Relaxed structures from a DFT study of O on As's site at the Ga core of the 90° Shockley partial in GaAs (F-43m)

They can include metastable forms and reference structures, such as a clean host or a free molecule. Learned potentials proposed many of the starting structures, and made any amorphous part.

The defect in the dipole's cell (As287Ga288O, charge +1), relaxed in r2SCAN:
576
Lattice="19.6274 -19.6999 0.0151 21.968 19.6999 -0.0305 0 0 16.0337" pbc="T T T"
As 15.677 -13.524 0.01
Ga 18.001 -12.709 0.011
As 17.968 -10.248 0.008
Ga 20.291 -9.441 0.005
As 20.326 -6.981 0.007
As 27.198 -6.998 -0.001
Ga 22.645 -6.16 0.003
Ga 29.5 -6.204 0.018
Ga 8.585 -6.11 0.012
As 36.217 -3.793 -0.01
As 15.864 -3.683 0.015
As 22.773 -3.698 0.002
As 29.561 -3.745 0.012
Ga 3.79 -2.866 0.03
Ga 18.222 -2.864 0.007
Ga 25.091 -2.866 -0.007
As 18.555 -0.421 0.003
Ga 7.897 0.326 0.02
Ga 1.112 0.414 0.013
As 35.442 2.839 0.003
As 21.153 2.872 -0.003
As 14.37 3.007 -0.005
Ga 23.482 3.708 -0.005
Ga 37.755 3.717 -0.012
Ga 16.652 3.756 0.002
As 30.6 6.119 0.029
As 16.711 6.189 0.006
As 23.583 6.162 -0.002
Ga 19.004 6.991 -0.001
Ga 25.911 6.975 0.003
Ga 32.927 6.996 -0.013
As 12.124 9.405 -0.012
As 19.014 9.437 0.003
As 25.937 9.435 0
Ga 14.42 10.202 0.027
Ga 21.309 10.262 -0.004
Ga 28.259 10.265 0.014
As 21.258 12.717 -0.005
As 28.232 12.726 -0.009
Ga 16.675 13.465 -0.008
Ga 23.555 13.539 -0.001
As 23.456 15.995 -0.02
Ga 18.835 16.802 -0.015
As 3.463 -0.419 0.066
Ga 30.589 3.63 0.084
As 14.393 12.642 0.069
Ga 31.869 -3.014 0.215
Ga 13.9 0.628 0.272
As 32.427 -0.622 0.724
Ga 11.66 0.616 1.32
As 34.72 -0.609 1.742
As 12.227 -3.566 1.84
Ga 12.165 -6.046 1.94
As 28.795 -0.474 1.948
Ga 24.34 0.425 1.932
As 10.973 2.93 1.898
Ga 6.497 3.722 1.95
Ga 8.701 6.999 1.944
As 16.981 -16.811 2.011
Ga 19.288 -15.986 2.015
As 19.17 -13.534 2.012
As 26.049 -13.533 1.984
Ga 14.466 -12.733 2.014
Ga 21.479 -12.726 2.007
As 21.44 -10.27 2.006
As 28.302 -10.269 1.988
As 14.456 -10.249 2.005
Ga 30.608 -9.512 2.001
Ga 9.805 -9.375 2.027
Ga 16.796 -9.431 2.012
Ga 23.743 -9.447 2.008
As 30.598 -7.084 2.008
As 16.833 -6.962 2.015
As 23.769 -6.993 2.006
As 9.813 -6.884 2.015
Ga 19.177 -6.157 2.01
Ga 26.073 -6.182 2.001
As 5.016 -3.682 2.023
As 19.32 -3.696 2.022
As 26.171 -3.723 1.997
Ga 35.098 -3.031 2.01
Ga 21.657 -2.861 2.004
Ga 28.472 -2.933 2.012
Ga 7.328 -2.793 2.013
Ga 14.683 -2.798 1.976
As 21.987 -0.413 1.984
Ga 17.515 0.415 2.03
Ga 39.274 0.435 1.97
As 4.237 2.86 1.999
As 17.724 2.871 2.005
As 24.645 2.873 1.987
Ga 34.151 3.594 2.004
Ga 20.028 3.699 2.003
Ga 27.015 3.672 1.998
Ga 13.214 3.825 1.969
As 27.088 6.141 2.001
As 34.091 6.101 1.987
As 13.268 6.24 2.002
As 20.128 6.154 2.003
Ga 15.573 6.986 2.01
Ga 22.435 6.986 2.002
Ga 29.433 6.95 2.041
As 15.574 9.42 2.026
As 22.464 9.444 2.001
As 29.455 9.438 2.014
Ga 17.862 10.241 2.008
Ga 24.776 10.269 2.003
As 17.818 12.689 2.008
As 24.747 12.729 1.997
Ga 20.1 13.525 2
Ga 27.065 13.559 2.001
As 19.996 15.979 1.986
Ga 22.276 16.817 1.985
As 21.963 19.274 1.981
Ga 32.881 -6.302 2.115
As 15.222 -0.394 2.057
Ga 4.647 0.415 2.063
As 31.709 2.781 2.137
As 32.849 -3.87 2.24
As 7.03 -0.349 2.192
Ga 31.036 0.403 2.454
As 11.769 -0.368 3.639
Ga 11.179 -2.752 3.911
As 38.074 -0.422 3.913
Ga 27.652 0.407 3.902
Ga 35.688 0.43 3.878
Ga 9.856 3.794 3.927
As 9.844 6.224 3.942
As 20.44 -16.827 4.018
Ga 22.733 -16.003 4.022
As 22.62 -13.554 4.015
As 15.67 -13.533 4.015
Ga 17.998 -12.717 4.014
Ga 24.916 -12.747 4.008
As 17.965 -10.258 4.012
As 24.867 -10.296 4.008
As 10.971 -10.245 4.027
Ga 27.158 -9.489 3.998
Ga 13.297 -9.379 4.004
Ga 20.29 -9.45 4.011
As 27.155 -7.054 4.005
As 20.325 -6.991 4.009
As 13.314 -6.889 3.982
Ga 29.462 -6.336 4.011
Ga 22.641 -6.163 4.006
Ga 15.675 -6.106 4.019
Ga 8.658 -5.993 4.028
As 29.458 -3.92 4.001
As 36.229 -3.765 4.031
As 22.772 -3.706 4.001
As 15.774 -3.639 4.027
As 8.684 -3.489 4.032
Ga 3.787 -2.878 4.022
Ga 25.084 -2.88 3.997
Ga 18.166 -2.847 4.015
As 3.447 -0.427 4.02
As 25.356 -0.425 3.972
Ga 1.127 0.419 3.996
Ga 14.066 0.402 4.043
Ga 20.888 0.421 4.02
As 28.154 2.831 4.024
As 14.289 2.873 3.955
As 21.164 2.872 4.002
As 35.41 2.877 3.996
As 7.575 2.979 3.99
Ga 16.585 3.686 4.001
Ga 23.494 3.703 3.995
Ga 37.752 3.708 3.978
As 16.68 6.139 4.011
As 23.596 6.165 4
Ga 12.132 7.015 4.003
Ga 18.979 6.962 4.005
Ga 25.925 6.989 4.002
Ga 32.935 6.961 4.009
As 12.122 9.441 4.009
As 19.004 9.414 4.006
As 25.963 9.458 4.001
Ga 14.43 10.194 4.037
Ga 21.3 10.251 4.005
Ga 28.292 10.302 4.01
As 21.261 12.707 4
As 28.295 12.786 4.001
Ga 16.675 13.484 4.018
Ga 23.562 13.531 3.997
As 23.455 15.985 3.988
Ga 18.843 16.824 3.98
As 18.539 -0.406 4.071
Ga 30.571 3.619 4.132
As 30.594 6.106 4.073
As 14.411 12.623 4.078
Ga 31.665 -3.042 4.242
Ga 8.077 0.592 4.29
As 31.155 -0.635 4.771
Ga 10.316 0.598 5.321
As 28.854 -0.622 5.763
As 34.775 -0.472 5.925
Ga 39.248 0.424 5.929
As 10.943 2.917 5.908
As 16.958 -16.82 6.016
Ga 19.273 -15.998 6.022
As 19.16 -13.542 6.022
As 26.048 -13.532 6.031
Ga 14.503 -12.691 6.02
Ga 21.472 -12.735 6.023
As 21.431 -10.278 6.018
As 28.305 -10.271 6.002
As 14.475 -10.222 6.009
Ga 23.734 -9.458 6.008
Ga 30.603 -9.487 6.029
Ga 9.806 -9.379 6.034
Ga 16.811 -9.421 6.016
As 30.596 -7.057 6.038
As 16.847 -6.961 6.01
As 23.755 -7.006 6.011
As 9.814 -6.889 6.031
Ga 19.187 -6.157 6.013
Ga 26.059 -6.211 6.01
Ga 12.163 -6.049 6.008
As 26.131 -3.763 6.01
As 4.994 -3.711 6.025
As 19.333 -3.701 5.998
As 12.217 -3.563 6.012
Ga 28.427 -3.027 5.986
Ga 21.668 -2.867 6.003
Ga 35.071 -2.938 6.015
As 22.002 -0.42 6.014
Ga 24.318 0.438 5.995
As 4.234 2.864 6.016
As 17.706 2.868 6.008
As 24.628 2.883 6.007
Ga 6.505 3.722 6.032
Ga 13.233 3.716 5.966
Ga 20.023 3.689 6.002
Ga 26.981 3.701 6.001
Ga 34.229 3.711 6.042
As 20.124 6.147 6.008
As 13.254 6.163 5.989
As 27.077 6.162 6.013
As 34.144 6.18 6.02
Ga 8.706 6.99 5.964
Ga 15.552 6.959 6.015
Ga 22.434 6.975 6.003
Ga 29.417 6.979 6.049
As 15.567 9.4 6.037
As 22.461 9.433 6.005
As 29.449 9.456 6.024
Ga 17.86 10.221 6.01
Ga 24.774 10.255 6.004
As 17.826 12.667 6.008
As 24.738 12.713 5.999
Ga 20.1 13.53 5.997
Ga 27.054 13.537 6
As 19.998 15.989 5.987
Ga 22.281 16.826 5.988
As 21.977 19.285 5.968
Ga 32.889 -6.29 6.092
Ga 7.293 -2.813 6.078
Ga 14.64 -2.775 6.054
As 6.754 -0.409 6.106
Ga 4.471 0.405 6.062
Ga 17.35 0.423 6.066
As 32.861 -3.855 6.172
As 14.957 -0.33 6.185
As 31.908 2.833 6.152
Ga 32.549 0.45 6.459
As 10.205 -0.386 7.634
Ga 10.794 -2.757 7.916
As 25.517 -0.423 7.937
Ga 27.907 0.421 7.897
Ga 35.925 0.4 7.881
Ga 9.865 3.752 7.929
As 20.433 -16.83 8.03
Ga 22.73 -16.017 8.037
As 22.626 -13.556 8.028
As 15.677 -13.524 8.027
Ga 18.001 -12.709 8.028
Ga 24.908 -12.695 8.017
As 24.878 -10.25 8.016
As 17.967 -10.248 8.024
Ga 13.303 -9.402 8.019
Ga 20.291 -9.441 8.022
Ga 27.18 -9.447 8.005
As 20.326 -6.981 8.021
As 27.198 -6.998 8.016
As 13.336 -6.929 8.001
Ga 22.645 -6.159 8.017
Ga 29.499 -6.204 8.035
Ga 8.588 -6.107 8.04
Ga 15.699 -6.139 8.022
As 36.216 -3.793 8.001
As 15.873 -3.684 7.984
As 22.773 -3.698 8.014
As 29.56 -3.745 8.029
Ga 3.795 -2.868 8.024
Ga 18.229 -2.863 8.006
Ga 25.091 -2.866 8.008
As 18.559 -0.42 8.011
As 38.219 -0.433 7.963
Ga 1.107 0.413 8.044
Ga 20.877 0.425 7.997
As 7.63 2.827 8.023
As 35.441 2.839 8.021
As 21.154 2.873 8.01
As 28.191 2.862 7.982
As 14.376 3.015 8.001
Ga 23.483 3.709 8.008
Ga 37.755 3.718 8.005
Ga 16.659 3.76 8.012
As 30.6 6.119 8.049
As 9.836 6.188 7.962
As 16.713 6.192 8.02
As 23.584 6.163 8.013
Ga 12.131 6.975 7.99
Ga 19.006 6.994 8.013
Ga 25.911 6.977 8.017
Ga 32.927 6.997 8.03
As 12.125 9.405 8.002
As 19.015 9.439 8.017
As 25.939 9.437 8.014
Ga 14.42 10.203 8.041
Ga 21.31 10.263 8.008
Ga 28.26 10.267 8.026
As 21.259 12.718 8.002
As 28.234 12.729 8.017
Ga 16.675 13.465 8.005
Ga 23.556 13.54 7.995
As 23.46 15.995 7.996
Ga 18.835 16.802 7.991
As 10.956 -10.197 8.066
As 3.457 -0.423 8.106
Ga 7.907 0.329 8.116
Ga 30.589 3.63 8.102
As 14.393 12.642 8.083
As 8.491 -3.664 8.177
Ga 31.868 -3.014 8.232
Ga 13.936 0.632 8.259
As 32.427 -0.622 8.74
Ga 11.692 0.635 9.259
As 12.337 -3.566 9.799
As 34.72 -0.611 9.757
Ga 24.342 0.428 9.947
As 10.987 2.93 9.91
As 16.979 -16.812 10.028
Ga 19.286 -15.986 10.033
As 19.17 -13.534 10.029
As 26.046 -13.522 10.007
Ga 14.47 -12.736 10.033
Ga 21.479 -12.726 10.028
As 14.463 -10.253 10.024
As 21.44 -10.269 10.024
As 28.303 -10.269 10.005
Ga 30.609 -9.513 10.017
Ga 16.802 -9.432 10.031
Ga 23.742 -9.443 10.023
As 30.599 -7.085 10.024
As 16.845 -6.962 10.034
As 23.769 -6.99 10.021
Ga 19.186 -6.154 10.027
Ga 26.073 -6.18 10.017
Ga 12.167 -6.045 9.986
As 19.325 -3.693 10.029
As 26.169 -3.722 10.014
Ga 35.099 -3.032 10.023
Ga 21.661 -2.859 10.016
Ga 28.471 -2.933 10.029
Ga 14.794 -2.782 9.969
As 28.794 -0.474 9.965
As 21.989 -0.41 9.998
Ga 17.542 0.427 10.042
Ga 39.264 0.435 9.986
As 4.252 2.831 10.024
As 17.734 2.881 10.018
As 24.646 2.875 10.002
Ga 34.151 3.589 10.026
Ga 6.495 3.737 9.982
Ga 20.036 3.703 10.018
Ga 27.017 3.676 10.014
Ga 13.224 3.833 9.975
As 27.09 6.147 10.017
As 34.096 6.095 10.014
As 13.271 6.246 10.015
As 20.128 6.155 10.018
Ga 8.702 6.999 9.961
Ga 15.576 6.989 10.024
Ga 22.434 6.982 10.017
As 15.574 9.422 10.04
As 22.455 9.437 10.016
As 29.453 9.451 10.033
Ga 17.862 10.241 10.022
Ga 24.765 10.255 10.014
As 17.816 12.688 10.021
As 24.707 12.71 10.005
Ga 20.097 13.522 10.009
Ga 27.007 13.539 10.004
As 19.982 15.976 9.995
Ga 22.256 16.814 9.99
As 21.948 19.27 10.001
Ga 9.784 -9.308 10.086
As 9.764 -6.765 10.104
Ga 32.882 -6.303 10.13
As 4.95 -3.711 10.061
As 15.249 -0.367 10.067
Ga 4.671 0.37 10.111
Ga 29.437 6.957 10.058
As 31.708 2.78 10.155
As 32.85 -3.87 10.255
As 7.077 -0.456 10.292
Ga 7.284 -2.974 10.355
Ga 31.036 0.402 10.471
As 11.841 -0.222 11.641
Ga 11.913 -2.571 11.917
As 38.069 -0.425 11.93
Ga 27.652 0.409 11.92
Ga 35.685 0.423 11.895
Ga 9.869 3.794 11.943
As 20.44 -16.827 12.035
Ga 22.741 -16.018 12.039
As 22.622 -13.564 12.031
As 15.674 -13.537 12.032
Ga 18 -12.719 12.031
Ga 24.909 -12.735 12.024
As 17.971 -10.259 12.029
As 24.864 -10.287 12.024
As 10.972 -10.227 12.044
Ga 27.158 -9.487 12.014
Ga 13.305 -9.383 12.022
Ga 20.293 -9.447 12.028
As 27.156 -7.052 12.022
As 20.33 -6.988 12.026
As 13.334 -6.891 11.999
Ga 29.463 -6.337 12.028
Ga 22.645 -6.16 12.023
Ga 15.696 -6.103 12.036
As 29.459 -3.92 12.018
As 36.227 -3.766 12.048
As 22.77 -3.703 12.019
As 15.818 -3.634 12.046
Ga 3.706 -2.911 12.037
Ga 25.082 -2.877 12.014
Ga 18.201 -2.84 12.033
As 3.42 -0.453 12.037
As 25.356 -0.423 11.989
Ga 1.112 0.42 12.012
Ga 20.896 0.424 12.038
As 28.154 2.834 12.041
As 14.32 2.931 11.974
As 21.167 2.874 12.019
As 35.412 2.869 12.013
As 7.587 2.985 12.008
Ga 16.617 3.712 12.019
Ga 23.497 3.703 12.012
Ga 37.752 3.705 11.995
As 9.849 6.224 11.957
As 16.688 6.157 12.028
As 23.595 6.164 12.017
Ga 12.136 7.017 12.019
Ga 18.986 6.968 12.022
Ga 25.923 6.986 12.018
Ga 32.932 6.967 12.026
As 12.123 9.442 12.026
As 19.001 9.416 12.023
As 25.95 9.455 12.018
Ga 21.295 10.245 12.021
Ga 28.28 10.289 12.027
As 21.242 12.698 12.016
As 28.204 12.775 12.018
Ga 16.676 13.482 12.035
Ga 23.537 13.517 12.014
As 23.393 15.967 12.004
Ga 18.839 16.821 11.997
Ga 8.428 -5.771 12.05
O 7.919 -3.822 12.063
As 18.548 -0.399 12.09
Ga 14.152 0.486 12.062
Ga 30.571 3.62 12.149
As 30.595 6.11 12.089
Ga 14.432 10.194 12.054
As 14.412 12.623 12.095
Ga 31.667 -3.043 12.259
Ga 8.101 0.608 12.309
As 31.156 -0.637 12.788
Ga 10.324 0.603 13.378
Ga 7.227 -3.011 13.787
As 28.854 -0.622 13.779
As 34.775 -0.474 13.944
Ga 39.242 0.423 13.946
As 10.959 2.925 13.925
As 16.957 -16.821 14.033
Ga 19.271 -15.998 14.037
As 19.16 -13.543 14.039
As 26.045 -13.519 14.041
Ga 14.507 -12.694 14.035
Ga 21.472 -12.735 14.035
As 21.432 -10.277 14.034
As 28.306 -10.271 14.018
As 14.482 -10.225 14.023
Ga 23.733 -9.454 14.027
Ga 30.604 -9.488 14.047
Ga 16.817 -9.423 14.031
Ga 9.783 -9.315 14.009
As 16.858 -6.961 14.026
As 23.755 -7.003 14.03
As 9.761 -6.772 13.977
Ga 19.196 -6.154 14.03
Ga 26.059 -6.21 14.027
Ga 12.162 -6.049 13.998
As 26.13 -3.762 14.027
As 4.906 -3.749 14.025
As 19.335 -3.698 14.028
Ga 28.427 -3.027 14.003
Ga 21.67 -2.865 14.027
Ga 35.072 -2.94 14.035
As 6.786 -0.528 14.039
As 22.003 -0.418 14.035
Ga 4.505 0.365 14.045
Ga 24.319 0.439 14.015
As 4.247 2.839 14.025
As 17.712 2.875 14.03
As 24.629 2.885 14.026
Ga 6.501 3.742 14.033
Ga 13.246 3.727 13.996
Ga 20.028 3.689 14.022
Ga 26.983 3.704 14.019
As 20.122 6.146 14.026
As 13.256 6.171 14.01
As 27.079 6.167 14.03
As 34.149 6.173 14.026
Ga 8.708 6.99 13.98
Ga 15.555 6.963 14.036
Ga 22.431 6.969 14.022
As 22.45 9.424 14.024
As 29.446 9.468 14.038
Ga 17.86 10.221 14.029
Ga 24.76 10.236 14.026
As 17.823 12.666 14.028
As 24.693 12.689 14.025
Ga 20.098 13.528 14.021
Ga 26.99 13.509 14.031
As 19.983 15.986 14.01
Ga 22.26 16.824 14.015
As 21.966 19.283 13.983
As 30.597 -7.057 14.056
Ga 32.891 -6.291 14.109
As 12.306 -3.558 14.072
Ga 14.735 -2.752 14.092
Ga 17.361 0.433 14.09
Ga 34.231 3.705 14.054
Ga 29.421 6.985 14.065
As 15.567 9.403 14.056
As 32.863 -3.856 14.19
As 14.966 -0.303 14.215
As 31.908 2.832 14.168
Ga 32.549 0.448 14.477
As 10.216 -0.381 15.672
As 8.484 -3.668 15.914
Ga 10.796 -2.757 15.921
Ga 27.907 0.42 15.914
Ga 35.926 0.4 15.9
Ga 9.865 3.748 15.942
As 20.433 -16.829 16.041
Ga 22.73 -16.016 16.036
As 22.627 -13.556 16.037
Ga 24.908 -12.694 16.034
As 10.955 -10.198 16.028
As 24.878 -10.25 16.033
Ga 13.302 -9.402 16.025
Ga 27.18 -9.447 16.022
As 13.335 -6.928 15.995
Ga 15.697 -6.139 16.027
As 25.517 -0.423 15.955
As 38.22 -0.432 15.984
Ga 20.874 0.424 16.019
As 7.626 2.825 15.997
As 28.191 2.861 16
As 9.835 6.185 15.978
Ga 12.13 6.974 16.011
